Relaxed surfaces of Cu2CdSiSe4 (Pmn21)

Miller indices refer to the conventional cell with roughly a = 8.1 Å, b = 6.9 Å, c = 6.6 Å. A slab's termination, or an adsorbate's site, needn't be the most stable one. Unless it was free, the lattice is the bulk crystal's, which may come from another functional.

A (010) slab (4 Cd, 8 Cu, 16 Se and 4 Si atoms), relaxed in RPBE:
32
Lattice="6.7107 0 0 0 8.2033 0 0 0 26.1325" pbc="T T F"
Se 5.814 2.257 7.139
Se 5.814 5.946 7.139
Cu 3.578 2.099 7.933
Cu 3.578 6.104 7.933
Se 2.251 4.102 7.954
Si 6.604 4.102 8.315
Cd 6.532 0 8.484
Se 2.605 0 8.626
Cd 3.312 4.102 10.502
Se 6.042 4.102 10.596
Si 3.283 0 10.868
Se 5.623 0 11.029
Cu 6.688 2.064 11.842
Cu 6.688 6.139 11.842
Se 2.445 1.89 11.956
Se 2.445 6.314 11.956
Se 5.8 2.212 14.176
Se 5.8 5.991 14.176
Cu 3.333 2.037 14.29
Cu 3.333 6.166 14.29
Se 2.267 4.102 15.103
Si 6.638 4.102 15.265
Se 2.687 0 15.537
Cd 6.668 0 15.631
Se 5.96 4.102 17.507
Cd 3.177 4.102 17.648
Si 3.248 0 17.818
Se 5.606 0 18.179
Cu 0.222 2.003 18.2
Cu 0.222 6.201 18.2
Se 2.458 1.845 18.994
Se 2.458 6.359 18.994

A (010) slab with H added as an adsorbate (4 Cd, 8 Cu, 1 H, 16 Se and 4 Si atoms, net moment 1 μB), relaxed in RPBE with the first 24 atoms held:
33
Lattice="6.7107 0 0 0 8.2033 0 0 0 26.1325" pbc="T T F"
Se 5.814 2.257 5.889
Se 5.814 5.946 5.889
Cu 3.578 2.099 6.683
Se 2.251 4.102 6.704
Cu 3.578 6.104 6.683
Si 6.604 4.102 7.065
Cd 6.532 0 7.234
Se 2.605 0 7.376
Cd 3.312 4.102 9.252
Se 6.042 4.102 9.346
Si 3.283 0 9.618
Se 5.623 0 9.779
Cu 6.688 2.064 10.592
Cu 6.688 6.139 10.592
Se 2.445 1.89 10.706
Se 2.445 6.314 10.706
Se 5.8 2.212 12.926
Se 5.8 5.991 12.926
Cu 3.333 2.037 13.04
Cu 3.333 6.166 13.04
Se 2.267 4.102 13.853
Si 6.638 4.102 14.015
Se 2.687 0 14.287
Cd 6.668 0 14.381
H 0.742 1.808 15.24
Se 5.901 4.122 16.243
Cd 3.123 4.052 16.412
Si 3.214 8.155 16.588
Cu 0.257 1.95 16.719
Cu 0.157 6.201 16.947
Se 5.528 8.163 17.021
Se 2.392 6.313 17.742
Se 2.431 1.795 17.784

A (010) slab with H added as an adsorbate (4 Cd, 8 Cu, 1 H, 16 Se and 4 Si atoms, net moment 1 μB), relaxed in RPBE with the first 24 atoms held:
33
Lattice="6.7107 0 0 0 8.2033 0 0 0 26.1325" pbc="T T F"
Se 5.814 2.257 5.889
Se 5.814 5.946 5.889
Cu 3.578 2.099 6.683
Se 2.251 4.102 6.704
Cu 3.578 6.104 6.683
Si 6.604 4.102 7.065
Cd 6.532 0 7.234
Se 2.605 0 7.376
Cd 3.312 4.102 9.252
Se 6.042 4.102 9.346
Si 3.283 0 9.618
Se 5.623 0 9.779
Cu 6.688 2.064 10.592
Cu 6.688 6.139 10.592
Se 2.445 1.89 10.706
Se 2.445 6.314 10.706
Se 5.8 2.212 12.926
Se 5.8 5.991 12.926
Cu 3.333 2.037 13.04
Cu 3.333 6.166 13.04
Se 2.267 4.102 13.853
Si 6.638 4.102 14.015
Se 2.687 0 14.287
Cd 6.668 0 14.381
Se 6.049 4.083 16.277
Cd 3.229 4.14 16.378
H 4.555 0.033 16.532
Si 3.035 0.037 16.604
Cu 0.491 2.139 17.042
Cu 0.534 5.986 17.055
Se 6.387 8.164 17.06
Se 2.7 1.955 17.891
Se 2.717 6.324 17.905

A (010) slab with H added as an adsorbate (4 Cd, 8 Cu, 1 H, 16 Se and 4 Si atoms, net moment 0.7 μB), relaxed in RPBE with the first 24 atoms held:
33
Lattice="6.7107 0 0 0 8.2033 0 0 0 26.1325" pbc="T T F"
Se 5.814 2.257 5.889
Se 5.814 5.946 5.889
Cu 3.578 2.099 6.683
Se 2.251 4.102 6.704
Cu 3.578 6.104 6.683
Si 6.604 4.102 7.065
Cd 6.532 0 7.234
Se 2.605 0 7.376
Cd 3.312 4.102 9.252
Se 6.042 4.102 9.346
Si 3.283 0 9.618
Se 5.623 0 9.779
Cu 6.688 2.064 10.592
Cu 6.688 6.139 10.592
Se 2.445 1.89 10.706
Se 2.445 6.314 10.706
Se 5.8 2.212 12.926
Se 5.8 5.991 12.926
Cu 3.333 2.037 13.04
Cu 3.333 6.166 13.04
Se 2.267 4.102 13.853
Si 6.638 4.102 14.015
Se 2.687 0 14.287
Cd 6.668 0 14.381
H 3.833 2.328 14.54
Se 6.029 4.093 16.272
Cd 3.275 3.955 16.369
Si 3.281 8.164 16.579
Cu 0.274 6.208 16.941
Se 5.638 8.192 16.932
Cu 0.266 1.99 16.958
Se 2.525 6.276 17.683
Se 2.482 1.778 17.787

A (010) slab with H added as an adsorbate (4 Cd, 8 Cu, 1 H, 16 Se and 4 Si atoms), relaxed in RPBE with the first 24 atoms held:
33
Lattice="6.7107 0 0 0 8.2033 0 0 0 26.1325" pbc="T T F"
Se 5.814 2.257 5.889
Se 5.814 5.946 5.889
Cu 3.578 2.099 6.683
Se 2.251 4.102 6.704
Cu 3.578 6.104 6.683
Si 6.604 4.102 7.065
Cd 6.532 0 7.234
Se 2.605 0 7.376
Cd 3.312 4.102 9.252
Se 6.042 4.102 9.346
Si 3.283 0 9.618
Se 5.623 0 9.779
Cu 6.688 2.064 10.592
Cu 6.688 6.139 10.592
Se 2.445 1.89 10.706
Se 2.445 6.314 10.706
Se 5.8 2.212 12.926
Se 5.8 5.991 12.926
Cu 3.333 2.037 13.04
Cu 3.333 6.166 13.04
Se 2.267 4.102 13.853
Si 6.638 4.102 14.015
Se 2.687 0 14.287
Cd 6.668 0 14.381
Se 5.963 4.208 16.261
Cd 3.284 4.568 16.265
Si 3.253 8.186 16.637
Se 5.652 8.171 16.953
Cu 6.683 2.073 17.061
Cu 0.33 6.212 17.068
Se 2.332 2.259 17.498
Se 2.503 6.386 17.968
H 2.638 2.127 18.947

A (010) slab with H added as an adsorbate (4 Cd, 8 Cu, 1 H, 16 Se and 4 Si atoms), relaxed in RPBE with the first 24 atoms held:
33
Lattice="6.7107 0 0 0 8.2033 0 0 0 26.1325" pbc="T T F"
Se 5.814 2.257 5.889
Se 5.814 5.946 5.889
Cu 3.578 2.099 6.683
Se 2.251 4.102 6.704
Cu 3.578 6.104 6.683
Si 6.604 4.102 7.065
Cd 6.532 0 7.234
Se 2.605 0 7.376
Cd 3.312 4.102 9.252
Se 6.042 4.102 9.346
Si 3.283 0 9.618
Se 5.623 0 9.779
Cu 6.688 2.064 10.592
Cu 6.688 6.139 10.592
Se 2.445 1.89 10.706
Se 2.445 6.314 10.706
Se 5.8 2.212 12.926
Se 5.8 5.991 12.926
Cu 3.333 2.037 13.04
Cu 3.333 6.166 13.04
Se 2.267 4.102 13.853
Si 6.638 4.102 14.015
Se 2.687 0 14.287
Cd 6.668 0 14.381
Se 5.91 4.229 16.256
Cd 3.075 4.232 16.382
Si 3.242 8.139 16.661
Cu 6.217 2.027 16.827
Se 5.656 8.031 16.988
Cu 0.397 6.09 17.166
H 1.285 1.944 17.571
Se 2.767 2.054 17.983
Se 2.566 6.282 17.982

A (110) slab (4 Cd, 8 Cu, 16 Se and 4 Si atoms), relaxed in r2SCAN+rVV10:
32
Lattice="6.5439 0 0 0 10.4648 0 0 0 23.6879" pbc="T T F"
Se 2.644 7.713 7.18
Se 5.575 4.989 7.65
Cd 0.237 7.256 8.012
Cu 3.391 5.726 8.177
Se 2.465 0.745 8.32
Si 3.179 9.153 8.883
Se 5.492 9.337 8.872
Cu 0.314 0.797 9.133
Se 2.155 4.184 9.429
Si 6.414 4.406 9.686
Cu 3.077 2.082 10.181
Se 5.516 2.368 10.189
Cu 6.531 8.274 10.765
Se 2.379 8.44 10.937
Cd 3.204 5.908 11.159
Se 5.855 5.984 11.275
Se 2.583 1.439 12.413
Cd 6.476 1.514 12.529
Se 5.651 9.447 12.751
Cu 3.259 9.614 12.923
Se 2.244 5.055 13.498
Cu 6.349 5.34 13.507
Si 3.142 3.017 14.002
Se 5.427 3.238 14.259
Cu 3.586 6.626 14.555
Se 2.22 8.55 14.815
Si 6.451 8.735 14.805
Se 5.737 6.678 15.368
Cu 0.119 1.697 15.511
Cd 3.509 0.167 15.676
Se 2.303 2.434 16.037
Se 5.916 10.174 16.508

A (010) slab (4 Cd, 8 Cu, 16 Se and 4 Si atoms), relaxed in r2SCAN+rVV10:
32
Lattice="6.5439 0 0 0 7.9791 0 0 0 25.8006" pbc="T T F"
Se 5.67 2.171 7.126
Se 5.67 5.808 7.126
Se 2.202 3.99 7.909
Cu 3.498 2.047 7.954
Cu 3.498 5.932 7.954
Si 6.441 3.99 8.27
Cd 6.378 0 8.476
Se 2.528 0 8.574
Cd 3.22 3.99 10.401
Se 5.882 3.99 10.509
Si 3.196 0 10.771
Se 5.487 0 10.95
Cu 6.529 2.016 11.71
Cu 6.529 5.963 11.71
Se 2.375 1.856 11.833
Se 2.375 6.123 11.833
Se 5.647 2.133 13.968
Se 5.647 5.846 13.968
Cu 3.257 1.974 14.091
Cu 3.257 6.006 14.091
Se 2.215 3.99 14.85
Si 6.468 3.99 15.03
Se 2.61 0 15.292
Cd 6.492 0 15.399
Se 5.8 3.99 17.227
Cd 3.106 3.99 17.324
Si 3.169 0 17.53
Cu 0.226 1.942 17.847
Cu 0.226 6.037 17.847
Se 5.474 0 17.892
Se 2.398 1.819 18.674
Se 2.398 6.16 18.674

A (101) slab (6 Cd, 12 Cu, 24 Se and 6 Si atoms), relaxed in r2SCAN+rVV10 with the first 22 atoms held:
48
Lattice="6.7709 0 0 0 10.3194 0 0 0 29.5596" pbc="T T F"
Se 4.794 0.653 11.479
Se 1.977 5.813 11.479
Cd 2.36 0.021 12.25
Cd 4.411 5.181 12.25
Se 1.061 2.239 12.965
Se 5.71 7.399 12.965
Cu 5.581 1.554 13.553
Cu 1.19 6.714 13.553
Se 4.391 3.503 14.296
Se 2.38 8.662 14.296
Si 2.179 3.116 14.767
Si 4.592 8.276 14.767
Se 1.061 5.055 15.275
Se 5.71 10.215 15.275
Cu 5.581 4.613 16.062
Cu 1.19 9.773 16.062
Se 1.977 1.663 16.539
Se 4.794 6.823 16.539
Cd 4.411 1.031 17.31
Cd 2.36 6.191 17.31
Se 5.71 3.249 18.025
Se 1.061 8.409 18.025
Se 5.837 1.363 7.827
Se 0.738 6.808 7.85
Cd 6.133 9.124 8.025
Se 2.566 2.701 8.964
Cu 1.078 0.936 9.114
Cu 5.758 5.805 9.081
Se 4.187 7.568 9.108
Si 4.614 2.074 9.66
Si 1.994 7.312 9.712
Se 5.83 3.912 10.377
Se 0.935 9.236 10.425
Cu 1.4 3.463 10.893
Cu 5.333 8.675 10.928
Cu 1.178 2.512 18.643
Cu 5.604 7.686 18.627
Se 4.304 9.659 19.338
Se 2.439 4.46 19.388
Si 4.749 4.315 19.844
Si 2.105 9.107 19.944
Se 0.846 0.753 20.295
Cu 1.175 6.078 20.516
Se 5.611 6.253 20.502
Cu 5.224 0.985 20.663
Cd 2.769 2.039 21.184
Se 2.123 7.864 21.724
Se 5.003 3.026 21.791

A (120) slab (8 Cd, 16 Cu, 32 Se and 8 Si atoms), relaxed in r2SCAN+rVV10:
64
Lattice="6.5439 0 0 0 17.3353 0 0 0 27.8741" pbc="T T F"
Se 5.587 2.938 7.201
Se 2.668 5.702 7.486
Cu 3.396 3.509 7.904
Cd 0.284 4.979 8.205
Se 2.174 1.607 8.537
Se 5.63 16.91 8.62
Si 6.409 1.68 8.916
Cu 3.455 17.208 9.422
Si 3.203 6.533 9.554
Se 5.517 6.715 9.643
Se 2.48 8.66 9.715
Se 5.65 13.026 10.247
Cu 0.303 8.507 10.449
Cd 6.37 15.509 10.742
Cd 3.233 2.639 10.819
Se 2.513 15.584 10.839
Se 5.902 2.705 10.929
Cu 3.483 13.448 10.999
Cu 6.542 5.064 11.074
Se 2.401 5.164 11.241
Se 2.186 11.698 11.832
Cu 3.116 9.466 11.86
Se 5.539 9.799 11.869
Si 6.446 11.911 12.065
Cu 6.523 1.406 12.84
Si 3.192 16.505 12.832
Se 2.372 1.298 12.998
Se 5.483 16.59 12.96
Se 5.654 5.726 13.282
Cu 3.269 5.914 13.369
Se 2.575 8.176 13.786
Cd 6.466 8.248 13.831
Cd 3.194 12.76 14.044
Se 5.847 12.832 14.088
Cu 6.541 15.094 14.505
Se 2.382 15.282 14.593
Se 5.644 2.374 14.877
Se 2.211 4.418 14.914
Cu 3.251 2.267 15.034
Si 6.464 4.503 15.042
Si 3.174 9.097 15.809
Se 5.458 9.31 16.042
Se 2.267 11.209 16.005
Cu 6.388 11.542 16.014
Se 5.673 15.843 16.633
Cu 3.27 15.944 16.801
Se 2.63 0.967 16.945
Cu 0.211 7.56 16.876
Se 5.785 5.424 17.035
Cd 6.505 1.034 17.055
Cd 3.098 5.499 17.132
Cu 3.575 12.501 17.425
Se 2.378 7.981 17.627
Se 5.752 12.348 18.159
Se 2.245 14.293 18.231
Si 6.475 14.475 18.32
Cu 0.183 3.8 18.452
Si 3.137 1.992 18.958
Se 5.446 2.066 19.337
Se 2.358 4.097 19.254
Cd 3.556 16.028 19.669
Cu 0.124 0.164 19.97
Se 5.94 15.306 20.388
Se 2.315 0.735 20.673

A (113) slab (12 Cd, 24 Cu, 48 Se and 12 Si atoms), relaxed in r2SCAN+rVV10 with the first 35 atoms held:
96
Lattice="10.4648 0 0 2.6778 16.8136 0 0 0 26.2438" pbc="T T F"
Cd 2.854 3.085 11.017
Cu 6.483 11.128 11.209
Se 8.125 0.203 11.308
Cu 9.701 2.036 11.498
Se 7.222 8.856 11.451
Cd 2.866 10.051 11.625
Se 3.679 7.514 11.771
Si 6.013 0.828 11.953
Se 10.525 6.618 11.994
Se 7.26 15.851 12.048
Cu 9.5 8.77 12.205
Se 3.645 14.431 12.401
Cu 4.982 16.452 12.511
Se 6.455 5.344 12.688
Si 5.791 7.54 12.669
Se 10.041 13.045 12.83
Cd 11.616 15.143 13.026
Cu 2.102 6.373 13.218
Se 6.422 12.261 13.318
Se 2.841 4.101 13.46
Cu 7.998 14.094 13.508
Cd 8.95 5.296 13.635
Se 9.763 2.759 13.78
Se 6.144 1.862 14.003
Si 4.31 12.886 13.962
Se 2.879 11.096 14.057
Cu 5.119 4.015 14.214
Se 9.729 9.676 14.41
Cu 11.065 11.696 14.521
Se 2.075 0.588 14.697
Si 1.41 2.785 14.678
Se 5.66 8.29 14.84
Cd 7.235 10.388 15.035
Cu 8.186 1.617 15.227
Se 2.041 7.505 15.327
Se 6.359 9.398 7.207
Se 2.798 1.293 7.277
Se 2.679 8.571 7.57
Se 9.842 0.003 7.71
Se 8.886 16.268 7.699
Cu 2.274 3.29 8.155
Cd 10.163 2.478 8.281
Se 9.745 7.089 8.299
Cu 4.823 1.131 8.494
Si 4.509 9.417 8.487
Se 5.512 5.669 8.555
Cu 7.38 10.85 8.587
Si 4.133 16.777 8.637
Se 4.865 14.661 8.674
Cu 11.273 8.816 8.904
Cd 7.237 7.483 9.061
Cu 10.741 15.886 9.12
Cu 3.806 7.187 9.231
Se 11.568 13.567 9.258
Se 2.127 5.164 9.424
Cd 7.407 15.11 9.389
Si 10.365 5.652 9.915
Se 4.425 11.219 9.902
Se 8.07 12.498 9.939
Se 8.897 3.888 10.059
Cu 3.284 13.626 10.142
Se 5.366 2.426 10.44
Cu 6.479 4.658 10.4
Si 10.267 12.384 10.613
Se 1.293 0.962 10.804
Se 10.822 10.136 10.772
Se 11.656 16.128 15.539
Cd 4.574 0.465 15.621
Cu 3.568 9.402 15.603
Se 8.089 14.778 15.796
Se 8.92 6.445 16.04
Se 4.29 13.882 16.048
Si 10.435 8.216 16.092
Se 5.641 5.007 16.432
Cd 3.072 5.389 16.383
Cu 3.474 16.296 16.502
Cu 6.473 13.264 16.577
Cu 6.877 7.586 16.742
Cu 9.507 4.358 16.832
Se 10.818 12.59 16.763
Si 10.186 14.829 16.789
Se 1.291 3.556 16.871
Cd 2.886 11.878 17.029
Si 6.088 3.009 17.333
Se 8.24 2.542 17.533
Cu 9.413 10.847 17.563
Se 7.175 11.341 17.657
Cu 2.163 1.574 17.783
Se 3.712 9.595 18.024
Se 4.6 1.585 18.094
Se 10.709 9.022 18.118
Si 5.956 9.439 18.054
Cd 12.257 16.463 18.742
Se 4.262 16.415 18.78
Se 9.922 15.588 18.875
Se 6.927 7.801 19.072

A (112) slab (8 Cd, 16 Cu, 32 Se and 8 Si atoms), relaxed in r2SCAN+rVV10 with the first 24 atoms held:
64
Lattice="10.4648 0 0 -1.703 12.2243 0 0 0 25.076" pbc="T T F"
Se 9.763 2.955 10.692
Cd 7.235 10.687 10.676
Se 5.66 8.585 10.828
Cu 5.119 4.265 10.914
Se 6.144 2.107 11.06
Cu 3.618 9.731 11.324
Se 2.041 7.891 11.438
Si 1.41 3.128 11.573
Se 2.075 0.965 11.954
Si -0.071 8.614 11.971
Cu 8.186 2.067 12.307
Se 8.963 6.864 12.359
Cu 6.685 7.532 12.717
Cd 4.569 1.073 12.895
Se 5.348 5.521 12.94
Se 7.222 12.09 12.92
Cd 2.854 6.326 13.44
Se 3.679 10.819 13.456
Se 1.279 4.225 13.592
Cu -0.965 12.129 13.678
Se 0.06 9.971 13.823
Cu 9.701 5.37 14.088
Se 8.125 3.531 14.201
Si 5.791 10.992 14.337
Se 7.175 8.661 7.327
Se 5.333 1.86 7.372
Se 1.154 0.489 7.681
Se 0.37 6.861 7.87
Se 3.932 6.951 7.893
Cd 2.891 2.175 8.341
Cu 6.006 3.785 8.341
Cd 2.27 8.893 8.428
Cu 9.172 8.345 8.461
Se 6.382 12.113 8.621
Si 5.954 7.534 8.741
Cu 9.967 1.269 9.084
Si 6.054 0.654 9.193
Se 6.814 5.502 9.533
Cu 2.023 6.338 9.502
Se 2.72 11.241 9.662
Cu 0.326 12.116 9.79
Cd 9.528 5.692 9.862
Se 2.838 4.188 10.137
Se -0.733 9.906 10.231
Se 6.501 8.818 14.709
Si 5.959 4.314 14.807
Se 4.509 2.558 15.096
Cu 1.917 10.502 15.197
Cd 9.201 1.487 15.542
Cu 2.385 3.755 15.626
Se 1.326 1.223 15.698
Se 2.698 7.771 15.714
Cd 8.988 8.838 15.654
Cu 4.975 7.392 15.772
Cu 8.042 5.251 15.917
Cu 5.346 0.693 16.16
Se 5.792 11.986 16.403
Si 1.644 5.926 16.511
Se -0.564 6.447 16.526
Se 5.91 5.471 16.762
Si 0.225 11.538 16.782
Se 2.358 11.363 17.356
Se -1.3 10.365 17.792
Se 2.424 4.437 17.868

A (011) slab (6 Cd, 12 Cu, 24 Se and 6 Si atoms), relaxed in r2SCAN+rVV10 with the first 19 atoms held:
48
Lattice="7.9791 0 0 0 9.4164 0 0 0 28.4963" pbc="T T F"
Se 0 0.104 11.549
Cu 2.011 5.405 11.895
Cu 5.968 5.405 11.895
Se 2.169 3.169 12.821
Se 5.81 3.169 12.821
Cd 3.99 8.495 13.41
Si 0 8.354 13.524
Se 1.821 6.968 13.699
Se 6.158 6.968 13.699
Si 3.99 2.946 14.2
Cd 0 2.828 14.337
Se 0 0.384 15.312
Se 3.99 0.933 15.299
Se 3.99 4.684 15.707
Cu 1.978 5.967 15.903
Cu 6.001 5.967 15.903
Se 0 4.652 16.254
Cu 2.011 0.536 16.601
Cu 5.968 0.536 16.601
Se 5.788 7.835 7.998
Se 2.164 7.714 8.051
Cu 1.906 0.469 8.588
Se 6.4 2.245 8.845
Si 7.974 3.947 8.779
Se 1.964 2.679 8.995
Cd 4.38 3.719 9.327
Si 4.054 7.769 9.365
Cd 7.874 7.689 9.574
Se 7.973 5.264 10.698
Se 3.983 5.862 10.699
Se 4.018 0.092 10.954
Cu 2.014 1.402 11.12
Cu 5.99 1.462 11.109
Se 2.13 7.724 17.515
Se 5.817 7.713 17.529
Si 0.031 3.505 18.244
Cd 4.001 3.82 18.242
Se 1.885 2.146 18.335
Se 6.136 2.161 18.344
Si 3.964 7.642 18.921
Cd 0.006 7.414 19.19
Cu 1.555 0.604 20.086
Cu 6.429 0.601 20.08
Se 0.224 4.828 20.074
Cu 6.016 5.33 20.072
Se 3.797 5.672 20.112
Se 3.992 9.359 20.373
Se 0.001 8.895 21.325

A (001) slab (4 Cd, 8 Cu, 16 Se and 4 Si atoms), relaxed in r2SCAN+rVV10 with the first 12 atoms held:
32
Lattice="6.7709 0 0 0 7.9791 0 0 0 27.3243" pbc="T T F"
Si 4.592 0 11.299
Cd 4.411 3.99 11.315
Cu 1.19 1.978 11.351
Cu 1.19 6.001 11.351
Se 4.794 0 13.59
Se 1.061 2.169 13.734
Se 1.061 5.81 13.734
Se 4.391 3.99 13.962
Cd 2.36 0 14.587
Cu 5.581 2.011 14.623
Si 2.179 3.99 14.571
Cu 5.581 5.968 14.623
Se 0.978 2.211 7.088
Se 4.203 3.99 7.07
Se 0.978 5.768 7.088
Si 2.129 3.99 8.003
Cd 1.771 0 8.189
Cu 5.679 2.616 8.215
Cu 5.679 5.363 8.215
Se 1.987 3.99 10.316
Se 5.716 1.82 10.464
Se 5.716 6.159 10.464
Se 2.374 0 10.736
Se 2.025 3.99 16.891
Se 5.657 1.747 17.004
Se 5.657 6.232 17.004
Se 2.463 0 17.25
Cu 1.157 1.873 17.324
Cu 1.157 6.106 17.324
Cd 4.565 3.99 17.514
Si 4.607 0 18.193
Se 4.723 0 20.284
